Relaxed point defects in LiInCd2S4 (I-42m)

Each is one defect in a periodic cell, named by the atoms that it adds and removes. Nearby atoms may have rearranged, and its site needn't be the most stable one. Unless it was free, the lattice is the bulk crystal's, which may come from another functional.

One S vacancy (Cd16In8Li8S31), relaxed in HSE06:
63
Lattice="-11.611 0 0 0 -11.611 0 5.8055 5.8055 11.4696" pbc="T T T"
In -2.892 -8.719 0.012
Li -5.829 -5.829 0.005
In -8.719 -2.892 0.012
In -8.93 -8.93 0.406
S -4.363 -10.155 1.373
S -7.27 -7.27 1.369
S -1.367 -7.33 1.381
S -10.155 -4.363 1.373
S -4.374 -4.374 1.39
S -1.474 -1.474 1.375
S -7.33 -1.367 1.381
Cd 0.28 -8.805 2.703
Cd -8.805 0.28 2.703
Cd -2.85 -5.831 2.849
Cd -5.831 -2.85 2.849
Cd -5.788 -8.65 2.868
Cd -8.65 -5.788 2.868
Cd 0.037 -2.891 2.869
Cd -2.891 0.037 2.869
S 1.488 -1.317 4.247
S -1.317 1.488 4.247
S 1.498 -7.266 4.346
S -1.431 -4.343 4.349
S -4.343 -1.431 4.349
S -7.266 1.498 4.346
S -4.311 -7.249 4.384
S -7.249 -4.311 4.384
Li -8.691 -8.691 5.747
In -5.777 -5.777 5.732
In 0.005 -5.825 5.715
Li -2.886 -2.886 5.724
Li 2.878 -2.853 5.711
In -5.825 0.005 5.715
In 0.012 0.012 5.73
Li -2.853 2.878 5.711
S -1.459 -7.253 7.105
S -7.239 -7.239 7.102
S -4.325 -4.325 7.104
S 1.395 -4.323 7.115
S -7.253 -1.459 7.105
S -1.443 -1.443 7.11
S -4.323 1.395 7.115
S 1.462 1.462 7.113
Cd -2.871 -5.76 8.625
Cd 2.874 -5.79 8.566
Cd -5.76 -2.871 8.625
Cd 2.901 -0.013 8.607
Cd -5.79 2.874 8.566
Cd -0.013 2.901 8.607
Cd -0.091 -2.925 8.702
Cd -2.925 -0.091 8.702
S 4.358 -4.359 10.083
S 1.455 -1.459 10.119
S 4.364 1.442 10.102
S -1.459 1.455 10.119
S -4.359 4.358 10.083
S 1.442 4.364 10.102
S -1.558 -4.331 10.239
S -4.331 -1.558 10.239
Li 5.551 5.551 11.233
Li -0.029 -5.788 11.462
Li -5.788 -0.029 11.462
In 2.873 2.873 11.462
